Relaxed surfaces of TlGa9O10H10F20 (P-1)

Miller indices refer to the conventional cell with roughly a = 7.3 Å, b = 8.7 Å, c = 8.5 Å, alpha = 81.6°, beta = 114.1°, gamma = 107.2°. A slab's termination, or an adsorbate's site, needn't be the most stable one. Unless it was free, the lattice is the bulk crystal's, which may come from another functional.

A (-211) slab (60 F, 27 Ga, 30 H, 30 O and 3 Tl atoms), relaxed in r2SCAN:
150
Lattice="11.247 0 0 -0.9955 11.6016 0 0 0 25.2516" pbc="T T F"
F -0.088 11.53 7.182
F 7.132 0.281 7.344
F 4.995 2.747 7.268
F 8.879 7.312 7.364
H -0.693 9.223 7.4
F 3.436 6.239 7.5
H 2.469 4.431 7.682
H 7.277 7.081 7.818
H 4.478 11.497 7.823
O 6.357 7.24 8.167
O 4.629 0.027 8.315
F 7.303 4.393 8.26
H 9.895 2.068 8.368
O 8.967 2.349 8.423
O 1.831 4.604 8.386
O -0.64 9.213 8.367
F 8.671 11.365 8.409
F 0.214 6.681 8.482
F 2.706 2.031 8.561
F 4.534 9.093 8.555
Tl 5.336 5.438 8.708
H 1.067 8.709 8.675
Ga 4.647 1.907 8.809
O 2.015 8.477 8.793
Ga -0.66 11.148 8.81
Ga 8.038 0.686 8.852
Ga 2.125 6.523 8.89
Ga 9.766 7.57 8.94
Ga 2.935 10.087 9.109
Ga 1.286 3.05 9.233
Ga 8.873 4.065 9.19
Ga 6.291 8.808 9.228
O 0.261 1.487 9.359
F 10.791 3.997 9.438
F 6.494 1.714 9.479
F 1.282 10.929 9.503
O 4.499 3.723 9.574
O 8.988 5.919 9.603
F 8.155 8.618 9.554
O 6.377 10.624 9.654
F 3.795 6.681 9.851
H 10.959 1.537 10.158
H 8.301 6.093 10.266
H 5.669 10.821 10.286
H 4.785 3.722 10.509
F 10.052 10.697 10.552
F 4.176 1.338 10.726
F 1.54 6.101 10.719
F 8.822 0.899 10.755
F 10.462 7.846 10.758
F 3.683 10.118 10.828
F 1.925 3.368 10.922
F 8.445 3.603 10.93
F 6.331 5.53 10.876
F 5.871 8.254 10.951
H 3.766 7.659 11.312
H 7.943 10.014 11.33
H 2.32 0.859 11.446
H 10.675 5.225 11.365
H 6.596 2.996 11.548
O 1.523 1.037 11.971
O 5.742 3.184 11.971
F 6.502 0.511 12.075
F 3.919 5.191 12.115
O 10.098 5.416 12.117
O 3.276 7.798 12.14
F 1.419 9.633 12.08
F 10.854 2.879 12.2
F 8.184 7.465 12.176
O 7.509 10.132 12.189
Ga 8.386 0.429 12.547
Ga 4.916 1.535 12.494
Ga 2.322 6.212 12.486
Ga 10.09 7.262 12.524
Ga 5.79 5.022 12.626
Tl -0.331 10.822 12.626
Ga 1.49 2.782 12.728
Ga 3.194 9.614 12.705
Ga 9.259 3.832 12.766
Ga 6.665 8.509 12.758
O 8.304 2.245 13.111
F 3.397 2.578 13.075
O 1.483 4.628 13.134
F 7.662 4.853 13.137
F 0.726 7.165 13.052
O 3.076 11.513 13.062
F 10.162 0.411 13.172
F 5.078 9.532 13.177
O 5.838 6.859 13.281
O 10.058 9.007 13.28
H 4.985 7.047 13.703
H 9.26 9.184 13.806
H 3.638 0.029 13.922
H 7.815 2.384 13.94
H 0.906 4.819 13.887
F 5.71 1.789 14.3
F 3.136 6.44 14.322
F 9.655 6.675 14.329
F 5.249 4.513 14.376
F 6.902 11.527 14.423
F 1.118 2.197 14.494
F 10.041 3.943 14.532
F 7.404 8.706 14.526
F 2.758 9.144 14.497
H 6.796 6.321 14.742
F 0.533 10.948 14.7
H 3.28 3.95 14.986
H 4.916 10.824 14.966
H 0.622 8.507 15.093
F 7.786 3.363 15.4
O 2.592 4.124 15.649
O 4.208 11.021 15.598
F 3.425 1.425 15.698
O 7.081 6.32 15.678
F 9.303 10.716 15.749
F 0.789 6.046 15.814
F 5.086 8.329 15.772
O 0.073 8.557 15.893
Ga 5.29 1.235 16.024
Ga 10.295 6.993 16.018
Ga 2.707 5.978 16.062
Ga 7.65 11.558 16.143
Ga 1.814 2.473 16.312
Ga 9.455 3.521 16.362
Ga 6.933 8.136 16.443
Ga 3.543 9.357 16.399
Ga -0.002 10.497 16.442
O 9.565 1.566 16.459
Tl 6.245 4.605 16.544
H 10.513 1.334 16.576
F 7.047 0.95 16.696
F 8.875 8.012 16.691
F 0.12 3.362 16.77
O 2.614 7.694 16.829
F 1.914 10.28 16.842
O 0.974 0.83 16.884
O 9.75 5.439 16.866
H 1.686 7.976 16.884
O 6.952 10.016 16.937
F 4.277 5.65 16.992
O 5.224 2.803 17.084
H 4.304 2.962 17.434
H 6.107 10.147 17.429
H 9.111 5.613 17.569
F 8.145 3.804 17.752
H 1.026 0.821 17.851
F 2.702 2.731 17.888
F 4.448 9.762 17.907
F 6.585 7.296 17.984
F -0.574 10.115 18.07

A (-211) slab (60 F, 27 Ga, 30 H, 30 O and 3 Tl atoms), relaxed in r2SCAN with the first 59 atoms held:
150
Lattice="11.247 0 0 -0.9955 11.6016 0 0 0 25.1223" pbc="T T F"
F 9.879 10.697 10.693
F 8.815 0.934 10.844
F 1.952 3.304 10.818
F 5.897 8.362 10.814
F 3.652 10.154 10.83
F 4.17 1.328 10.879
F 8.555 3.698 10.853
F 1.475 6.08 10.866
F 10.477 7.872 10.882
F 6.495 5.537 11.004
H 3.752 7.628 11.344
H 2.274 0.824 11.365
H 8.026 10.065 11.365
H 6.477 2.981 11.493
H 10.751 5.304 11.459
O 1.589 0.991 12.031
F 3.904 5.207 12.043
F 1.409 9.606 12.073
F 6.496 0.52 12.155
F 10.863 2.872 12.154
O 5.796 3.16 12.156
O 10.091 5.459 12.151
F 8.191 7.454 12.165
O 3.25 7.784 12.158
O 7.475 10.159 12.156
Ga 1.507 2.778 12.631
Ga 2.331 6.207 12.633
Ga 6.642 8.499 12.626
Ga 8.355 0.409 12.66
Ga 4.939 1.544 12.685
Ga 9.25 3.836 12.678
Ga 5.79 5.022 12.656
Ga 10.074 7.266 12.681
Ga 3.225 9.634 12.651
Tl -0.331 10.822 12.656
F 3.39 2.589 13.147
F 10.171 0.437 13.238
O 8.331 2.259 13.153
O 1.489 4.584 13.16
O 5.784 6.883 13.155
F 0.718 7.171 13.157
F 5.085 9.524 13.157
O 3.11 11.486 13.155
F 7.677 4.837 13.269
O 9.991 9.052 13.28
H 5.104 7.062 13.818
H 0.829 4.739 13.852
H 9.306 9.219 13.946
H 2.559 11.58 13.947
H 7.829 2.415 13.967
F 5.086 4.506 14.308
F 1.103 2.171 14.429
F 10.106 3.964 14.445
F 7.41 8.715 14.433
F 5.684 1.682 14.497
F 3.026 6.346 14.459
F 9.628 6.739 14.493
F 2.766 9.109 14.467
F 6.933 11.491 14.481
F 0.926 0.125 7.31
F 7.096 0.596 7.347
F 6.904 9.46 7.298
F 0.267 2.787 7.353
F 9.779 4.699 7.366
F 8.846 7.349 7.353
F 1.894 9.78 7.37
F 5.018 3.099 7.516
H 2.145 4.667 7.598
F 3.266 6.519 7.551
H 7.107 6.977 7.733
H 5.409 0.052 7.84
H 9.647 2.243 7.782
H 0.041 9.24 7.804
O 6.287 7.106 8.264
O 4.653 0.176 8.453
O 9.034 2.356 8.535
F 7.254 4.391 8.504
O 1.951 4.676 8.547
O -0.621 9.328 8.516
F 8.646 11.403 8.518
F 0.202 6.808 8.564
F 4.418 9.15 8.592
F 2.714 2.063 8.673
Tl 5.24 5.333 8.674
Ga 8.009 0.763 8.889
Ga 9.714 7.688 8.908
Ga 6.319 8.957 8.915
Ga 2.777 10.129 8.913
Ga -0.716 11.22 8.898
Ga 4.621 2.012 8.953
Ga 1.08 3.027 8.962
Ga 9.065 4.254 8.968
Ga 2.089 6.57 8.996
O 2.006 8.422 9.535
F 6.483 1.816 9.621
F 8.166 8.666 9.617
O 0.284 1.413 9.657
O 9.009 6.058 9.661
O 6.294 10.744 9.654
F 1.21 11.008 9.711
F 10.86 4.036 9.752
H 1.096 8.608 9.815
O 4.519 3.741 9.855
F 3.796 6.556 9.948
H 10.663 1.591 10.05
H 5.44 10.896 10.083
H 3.642 3.937 10.219
H 8.185 6.182 10.16
H 10.222 1.467 14.924
F 0.676 10.951 14.902
H 0.543 8.532 15.037
H 4.925 10.69 15.001
H 3.551 3.835 15.105
H 6.65 5.975 15.535
F 3.512 1.267 15.802
O 9.783 1.612 15.789
O 2.849 3.902 15.809
O 4.48 10.806 15.866
Ga 1.928 2.298 16.024
O 0.224 8.516 15.96
F 9.503 10.696 15.971
Ga 10.441 6.957 16.102
Ga 3.468 9.203 16.138
Ga 7.859 11.578 16.052
Ga 5.434 1.075 16.189
Ga 9.837 3.526 16.21
Ga 2.795 5.81 16.189
F 0.881 5.906 16.204
Ga 7.186 8.17 16.156
F 5.164 8.33 16.219
O 7.045 6.358 16.34
Ga 0.203 10.506 16.596
F 7.333 0.835 16.794
F 0.357 3.305 16.837
O 9.706 5.4 16.827
H 8.741 5.586 16.783
H 1.751 7.9 16.821
F 8.998 8.014 16.821
O 2.696 7.658 16.852
O 7.155 9.95 16.88
F 2.157 10.229 17.025
H 6.224 10.178 17.01
O 1.369 0.875 17.096
F 8.284 3.336 17.098
F 3.974 5.495 17.517
H 0.65 1.111 17.689
O 5.253 2.096 17.67
H 4.317 2.236 17.839
Tl 6.238 4.522 18.236
F -0.345 10.088 18.215

A (-211) slab (60 F, 27 Ga, 30 H, 30 O and 3 Tl atoms), relaxed in r2SCAN with the first 59 atoms held:
150
Lattice="11.247 0 0 -0.9955 11.6016 0 0 0 25.1223" pbc="T T F"
F 9.879 10.697 10.693
F 8.815 0.934 10.844
F 1.952 3.304 10.818
F 5.897 8.362 10.814
F 3.652 10.154 10.83
F 4.17 1.328 10.879
F 8.555 3.698 10.853
F 1.475 6.08 10.866
F 10.477 7.872 10.882
F 6.495 5.537 11.004
H 3.752 7.628 11.344
H 2.274 0.824 11.365
H 8.026 10.065 11.365
H 6.477 2.981 11.493
H 10.751 5.304 11.459
O 1.589 0.991 12.031
F 3.904 5.207 12.043
F 1.409 9.606 12.073
F 6.496 0.52 12.155
F 10.863 2.872 12.154
O 5.796 3.16 12.156
O 10.091 5.459 12.151
F 8.191 7.454 12.165
O 3.25 7.784 12.158
O 7.475 10.159 12.156
Ga 1.507 2.778 12.631
Ga 2.331 6.207 12.633
Ga 6.642 8.499 12.626
Ga 8.355 0.409 12.66
Ga 4.939 1.544 12.685
Ga 9.25 3.836 12.678
Ga 5.79 5.022 12.656
Ga 10.074 7.266 12.681
Ga 3.225 9.634 12.651
Tl -0.331 10.822 12.656
F 3.39 2.589 13.147
F 10.171 0.437 13.238
O 8.331 2.259 13.153
O 1.489 4.584 13.16
O 5.784 6.883 13.155
F 0.718 7.171 13.157
F 5.085 9.524 13.157
O 3.11 11.486 13.155
F 7.677 4.837 13.269
O 9.991 9.052 13.28
H 5.104 7.062 13.818
H 0.829 4.739 13.852
H 9.306 9.219 13.946
H 2.559 11.58 13.947
H 7.829 2.415 13.967
F 5.086 4.506 14.308
F 1.103 2.171 14.429
F 10.106 3.964 14.445
F 7.41 8.715 14.433
F 5.684 1.682 14.497
F 3.026 6.346 14.459
F 9.628 6.739 14.493
F 2.766 9.109 14.467
F 6.933 11.491 14.481
F 0.917 0.125 7.31
F 0.282 2.81 7.347
F 6.895 9.468 7.298
F 7.09 0.601 7.353
F 9.773 4.711 7.368
F 8.846 7.356 7.358
F 1.916 9.788 7.36
F 5.014 3.108 7.521
H 2.137 4.669 7.6
F 3.28 6.509 7.553
H 7.113 6.981 7.734
H 5.413 0.056 7.839
H 9.64 2.243 7.776
H 0.016 9.241 7.784
O 6.293 7.108 8.266
O 4.658 0.178 8.455
O 9.034 2.356 8.533
F 7.251 4.391 8.506
O -0.622 9.327 8.517
F 8.642 11.402 8.52
O 1.956 4.679 8.551
F 0.205 6.807 8.565
F 4.421 9.149 8.594
F 2.718 2.063 8.676
Tl 5.236 5.335 8.662
Ga 8.01 0.768 8.891
Ga 9.715 7.688 8.912
Ga 6.32 8.958 8.917
Ga 2.781 10.126 8.913
Ga -0.716 11.218 8.897
Ga 4.621 2.013 8.958
Ga 1.08 3.026 8.961
Ga 9.065 4.251 8.965
Ga 2.093 6.572 9
O 2.007 8.422 9.529
F 6.481 1.819 9.624
F 8.164 8.67 9.62
O 0.286 1.412 9.656
O 9.006 6.057 9.662
O 6.291 10.747 9.655
F 1.212 11.006 9.708
F 10.861 4.037 9.751
H 1.088 8.613 9.773
O 4.521 3.745 9.856
F 3.8 6.556 9.949
H 10.661 1.594 10.036
H 5.439 10.899 10.088
H 3.645 3.942 10.224
H 8.178 6.181 10.156
H 10.167 1.467 14.893
F 0.661 10.94 14.904
H 0.565 8.526 15.035
H 3.526 3.806 15.076
H 4.927 10.74 15.064
H 6.606 5.975 15.588
F 3.495 1.227 15.795
O 9.75 1.619 15.768
O 2.875 3.864 15.829
O 4.46 10.847 15.918
Ga 1.92 2.261 16.033
O 0.235 8.508 15.954
F 9.483 10.702 15.98
Ga 10.457 6.956 16.093
Ga 3.463 9.216 16.14
Ga 7.838 11.588 16.066
Ga 5.424 1.137 16.201
Ga 9.855 3.52 16.22
Ga 2.832 5.797 16.186
F 0.913 5.899 16.223
Ga 7.191 8.177 16.157
F 5.168 8.357 16.184
O 7.045 6.367 16.366
Ga 0.184 10.487 16.597
F 7.301 0.843 16.836
F 0.372 3.29 16.836
O 9.717 5.404 16.81
H 8.753 5.597 16.764
F 9.004 8.017 16.808
O 2.735 7.645 16.864
H 1.788 7.872 16.872
O 7.144 9.957 16.888
F 2.138 10.205 17.035
H 6.21 10.175 17.022
O 1.343 0.841 17.095
H 4.468 2.991 17.114
F 8.399 3.302 17.255
O 5.225 2.465 17.415
F 4.077 5.469 17.45
H 0.665 1.079 17.733
F -0.364 10.049 18.212
Tl 6.387 4.586 18.352

A (21-2) slab (80 F, 36 Ga, 40 H, 40 O and 4 Tl atoms), relaxed in r2SCAN with the first 82 atoms held:
200
Lattice="8.6234 0 0 3.7067 20.1202 0 0 0 24.72" pbc="T T F"
F 7.082 15.59 10.321
H 2.694 0.965 10.918
O 10.165 8.992 10.932
Ga 2.649 10.553 10.939
H 7.941 12.261 10.927
H 3.132 12.935 10.893
H 7.444 0.18 10.969
Ga 5.044 0.551 10.992
O 6.898 0.979 11.012
Ga 7.963 2.531 10.983
O 8.948 4.139 10.95
H 4.958 4.204 10.97
Tl 2.372 4.573 11.001
H 8.408 4.941 11.032
Ga 5.404 6.614 11.019
O 6.468 8.166 10.989
Ga 8.322 8.594 11.01
H 5.923 8.965 11.033
O 3.703 12.16 11.006
Ga 5.555 12.651 11
O 7.413 13.067 11.009
Ga 8.537 14.633 11.001
O 9.66 16.199 10.993
Ga 11.519 16.614 11.002
O 4.747 17.106 10.996
O 3.202 0.154 11.07
O 4.418 5.006 11.052
H 2.049 8.181 11.084
H 5.318 16.331 11.108
H 9.132 17.005 11.074
Ga 5.801 18.712 11.063
F 9.991 13.676 11.68
F 4.64 2.23 11.911
F 4.023 9.609 11.933
F 0.753 1.668 11.994
F 6.789 5.671 11.995
F 7.898 10.223 11.996
F 5.25 14.27 11.995
F 7.195 17.761 12.031
F 11.166 18.265 11.953
F 2.033 6.46 12.084
F 10.485 10.917 12.636
F 7.268 3.106 12.725
F 4.62 7.153 12.724
F 5.729 11.705 12.725
F 3.142 15.708 12.726
F 9.03 19.736 12.689
F 8.495 7.768 12.787
F 7.878 15.147 12.809
F 5.059 19.231 12.767
F 2.527 3.7 13.04
H 3.386 0.372 13.646
H 7.2 1.046 13.612
H 1.845 9.196 13.636
O 7.771 0.271 13.724
Ga 1 0.762 13.718
O 2.858 1.178 13.727
Ga 3.981 2.744 13.719
O 5.105 4.309 13.711
Ga 6.963 4.725 13.72
O 8.815 5.216 13.714
H 6.595 8.411 13.687
Ga 4.196 8.782 13.71
O 6.05 9.21 13.731
Ga 7.114 10.762 13.701
H 4.11 12.435 13.688
O 8.1 12.37 13.669
Tl 10.147 12.804 13.719
H 7.56 13.172 13.75
Ga 4.555 14.845 13.737
O 5.62 16.397 13.708
Ga 7.474 16.825 13.728
O 9.316 17.223 13.65
Ga 10.424 18.784 13.657
H 9.386 4.441 13.827
H 4.577 5.115 13.793
Ga 9.869 6.823 13.781
O 2.353 8.385 13.788
O 3.57 13.237 13.77
H 9.824 16.412 13.802
H 5.075 17.196 13.751
F 5.436 1.787 14.399
F 7.36 14.473 7.225
F 2.161 3.369 7.394
F 7.978 7.602 7.425
F 10.111 10.751 7.449
F 6.927 2.738 7.484
F 4.254 6.723 7.453
F 5.239 11.508 7.53
F 11.078 15.438 7.487
F 4.697 18.735 7.534
F 8.525 19.543 7.477
H 8.844 4.273 7.736
H 3.005 0.052 7.844
H 4.15 4.735 7.829
H 6.221 8.217 7.829
H 10.175 8.923 7.791
H 7.378 12.785 7.758
H 9.728 16.283 7.813
H 4.497 16.783 7.771
H 6.959 0.815 7.856
H 3.472 12.168 7.875
O 4.955 15.933 7.922
O 9.074 17.023 7.896
O 2.409 0.805 8.019
O 8.243 5.001 7.975
O 1.956 8.052 7.979
O 7.811 11.95 8.046
O 11.109 20.083 8.038
O 4.633 3.934 8.109
O 5.6 8.932 8.07
O 2.857 12.901 8.082
Tl 7.061 16.307 8.188
Ga 3.38 2.443 8.328
Ga 9.228 6.664 8.299
Ga 0.644 0.167 8.406
Ga 6.508 4.254 8.371
Ga 3.82 8.212 8.366
Ga 6.515 10.575 8.41
Ga 9.669 12.241 8.369
Ga 3.755 14.531 8.383
Ga 9.839 18.687 8.38
F 2.022 5.649 8.99
F 4.793 1.485 9.245
F 9.241 13.951 9.209
F 8.815 1.867 9.314
F 6.173 5.924 9.316
F 7.955 9.61 9.333
F 3.46 9.91 9.289
F 5.223 13.63 9.309
F 11.23 17.662 9.313
F 6.63 18.162 9.399
F 2.668 2.638 10.042
F 6.565 3.474 10.102
F 8.661 6.955 10.089
F 3.96 7.457 10.1
F 5.921 10.987 10.149
F 9.853 11.506 10.088
F 3.204 14.975 10.116
F 9.164 19.035 10.1
F 4.401 19.636 10.17
F 11.824 17.861 14.55
F 0.691 2.401 14.604
F 2.665 5.871 14.632
F 6.597 6.39 14.571
F 8.558 9.919 14.62
F 3.857 10.421 14.631
F 5.953 13.902 14.618
F 7.061 18.461 14.62
F 9.85 14.738 14.678
F 9.595 19.335 15.321
F 7.295 3.747 15.411
F 9.058 7.466 15.431
F 4.563 7.766 15.387
F 6.345 11.452 15.404
F 3.703 15.51 15.406
F 4.995 19.834 15.407
F 3.277 3.426 15.511
F 7.725 15.891 15.475
F 10.496 11.728 15.73
Ga 8.763 2.845 16.337
Ga 6.003 6.802 16.31
Ga 6.01 13.122 16.349
Ga 3.251 17.209 16.314
Ga 6.386 18.809 16.34
Ga 2.85 5.135 16.351
Ga 8.699 9.165 16.354
Ga 3.29 10.712 16.421
Ga 9.138 14.933 16.392
Tl 5.457 1.069 16.532
O 1.038 4.476 16.638
O 7.885 13.442 16.611
O 4.708 5.427 16.674
O 6.918 8.445 16.65
O 1.939 9.325 16.741
O 4.275 12.375 16.745
O 10.109 16.571 16.701
O 5.116 17.414 16.683
O 3.444 0.353 16.824
O 7.563 1.443 16.798
H 9.046 5.208 16.845
H 8.021 0.593 16.95
H 2.79 1.093 16.907
H 2.343 8.453 16.929
H 6.297 9.159 16.891
H 8.368 12.641 16.891
H 5.559 16.561 16.864
H 9.513 17.325 16.876
H 5.14 4.592 16.962
H 3.675 13.103 16.984
F 1.44 1.938 17.233
F 7.279 5.869 17.19
F 5.592 14.639 17.236
F 7.7 17.953 17.243
F 11.528 18.762 17.186
F 2.407 6.625 17.271
F 4.54 9.775 17.295
F 8.264 10.653 17.268
F 10.357 14.008 17.327
F 5.158 2.903 17.495

A (001) slab (40 F, 18 Ga, 20 H, 20 O and 2 Tl atoms), relaxed in r2SCAN:
100
Lattice="7.3011 0 0 2.4743 8.3508 0 0 0 29.779" pbc="T T F"
F 7.545 2.659 6.585
H 6.316 5.329 7.107
F 5.086 1.557 7.18
F 2.222 1.042 7.645
Ga 6.871 1.789 7.916
O 5.893 5.708 7.883
H 4.381 6.135 7.918
O 3.384 6.21 8.11
F 3.457 3.582 8.193
H 3.094 7.149 8.222
Ga 3.648 1.779 8.292
O 7.062 0.24 8.748
F 8.414 4.782 8.841
F 6.324 3.15 9.068
Ga 2.917 4.96 9.497
Ga 6.591 5.152 9.474
O 4.343 1.34 9.909
F 7.008 7.001 10.006
F 4.722 5.131 10.168
F 4.658 8.149 10.219
H 4.667 2.118 10.398
H 1.729 3.207 10.722
F 2.232 6.173 10.734
Tl 7.288 0.019 10.78
O 2.642 3.538 10.769
O 7.146 4.703 11.245
Ga 6.218 8.312 11.19
F 7.586 2.178 11.294
H 7.752 5.393 11.552
F 5.037 3.095 11.918
F 5.393 0.297 12.011
H 5.157 6.328 12.136
F 2.917 1.376 12.281
O 5.813 6.965 12.452
Ga 3.195 3.278 12.591
Ga 6.856 3.381 12.588
O 3.134 7.879 12.769
F 3.473 5.163 12.928
H 1.288 0.199 13.077
F 1.38 3.574 13.232
H 6.002 1.294 13.466
F 8.254 6.358 13.501
O 6.587 1.973 13.841
F 6.162 4.679 13.826
Ga 2.774 6.573 14.113
Ga 6.418 6.575 14.197
O 3.813 2.854 14.333
F 4.176 0.104 14.519
H 4.445 3.516 14.65
F 4.565 6.77 14.818
F 1.712 1.33 14.961
H 1.833 4.585 15.129
F 9.403 7.996 15.26
O 2.464 5.246 15.446
Ga 7.161 1.525 15.582
Ga 3.503 1.527 15.666
O 6.992 6.127 15.938
F 7.417 3.421 15.952
F 5.324 1.742 16.278
H 7.577 6.806 16.313
F 4.897 4.526 16.547
H 4.989 7.901 16.702
F 2.804 2.937 16.851
O 3.143 0.221 17.01
Ga 6.722 4.719 17.191
Ga 3.082 4.822 17.188
O 0.464 1.135 17.327
F 3.36 6.724 17.498
H 1.121 1.772 17.643
F 8.185 7.803 17.768
F 8.541 5.005 17.861
H 5.827 2.707 18.227
O 6.433 3.397 18.534
F 5.992 5.922 18.485
Ga 2.534 8.139 18.589
F 4.046 1.927 19.045
O 3.636 4.562 19.01
Tl 6.29 8.081 18.999
H 4.548 4.893 19.057
H 8.912 5.982 19.381
F 1.555 2.969 19.611
F 4.094 8.302 19.56
F 6.57 1.099 19.773
O 9.235 6.76 19.87
Ga 6.987 2.948 20.305
Ga 3.36 3.14 20.282
F 7.255 4.95 20.711
F 5.164 3.318 20.938
O 6.516 7.86 21.031
Ga 2.63 6.322 21.487
H 3.184 0.951 21.557
F 2.82 4.518 21.586
O 2.894 1.89 21.669
H 1.896 1.965 21.861
O 7.685 2.392 21.896
Ga 6.707 6.311 21.863
F 4.055 7.058 22.134
F 8.492 6.543 22.599
H 7.263 2.771 22.672
F 6.034 5.441 23.194

A (010) slab (40 F, 18 Ga, 20 H, 20 O and 2 Tl atoms), relaxed in r2SCAN with the first 40 atoms held:
100
Lattice="7.3011 0 0 -3.498 7.7395 0 0 0 30.0711" pbc="T T F"
O 3.355 1.397 12.157
F 2.138 3.871 12.329
H -2.038 5.229 12.331
F 0.951 6.613 12.299
Ga 3.973 3.164 12.507
Ga 0.328 3.217 12.566
F 5.82 2.531 12.718
H 2.779 1.092 12.871
O 4.54 4.949 12.911
F 3.515 7.504 13.032
O -0.002 4.566 13.837
H 5.413 0.569 13.902
F 0.982 2.023 13.965
F -1.24 6.928 14.032
Ga 0.616 6.328 14.204
Ga 4.249 6.266 14.281
F 3.699 2.906 14.408
O 4.669 0.368 14.49
H -0.611 4.257 14.525
F 2.43 5.629 14.51
H 1.94 3.753 15.546
F 6.2 2.381 15.561
O -3.341 7.642 15.581
F 4.931 5.104 15.663
Ga 4.381 1.744 15.79
Ga 0.713 1.683 15.868
F 2.569 1.082 16.039
F 0.347 5.987 16.106
O 1.331 3.444 16.234
H 3.217 7.441 16.169
F 5.115 0.506 17.039
O 4.09 3.061 17.16
H -1.451 6.918 17.2
F 2.809 5.479 17.353
Ga 1.001 4.793 17.505
Ga 4.656 4.846 17.564
H 3.366 2.781 17.74
F -0.809 4.139 17.742
F 0.378 1.397 17.773
O -2.027 6.613 17.914
F 5.8 2.187 6.424
O 3.833 0.176 6.79
F 1.481 2.027 6.898
H -0.118 7.071 6.879
H 4.512 3.291 7.283
F 0.08 4.204 7.496
Ga -0.223 2.244 7.624
Ga 3.086 1.471 7.695
O 3.796 3.144 7.924
F 2.656 5.768 8.024
F 0.11 0.592 8.465
H 1.238 6.441 8.948
F -2.08 5.266 9.001
O -0.86 2.874 9.244
Ga 3.391 4.589 9.162
Ga -0.268 4.66 9.335
F 2.662 1.071 9.454
F 1.646 3.781 9.517
O 0.403 6.388 9.463
H 5.682 2.525 9.73
F 5.19 0.812 10.33
H 1.254 2.324 10.544
F 4.14 3.446 10.614
O 3.046 5.885 10.57
Tl 0.001 0.061 10.723
Ga 0.147 7.689 10.895
F -0.365 4.453 11.242
F -1.495 6.91 11.249
O 0.755 1.912 11.272
H 2.8 5.559 11.45
H 5.83 2.451 18.621
F 2.824 1.1 18.822
F 1.694 3.557 18.829
O 0.574 6.098 18.799
Ga 1.182 0.321 19.176
Tl 4.825 0.21 19.348
O 5.584 2.125 19.501
F 4.49 4.564 19.457
H 0.075 5.686 19.527
F 3.44 7.198 19.741
H 2.948 5.485 20.342
O 0.926 1.622 20.608
F -0.318 4.229 20.554
F -1.333 6.939 20.617
Ga 1.596 3.35 20.736
O 2.189 5.136 20.827
Ga 5.239 3.421 20.909
H 0.091 1.569 21.123
F 3.408 2.744 21.07
F 1.219 7.418 21.606
F 5.974 2.242 22.047
O 4.834 4.866 22.147
Ga 1.552 5.766 22.447
Ga -1.757 6.539 22.376
F 1.249 3.807 22.575
H 4.118 4.719 22.788
H 1.447 0.939 23.192
F -0.152 5.983 23.174
O 0.993 0.095 23.282
F 2.83 5.823 23.647
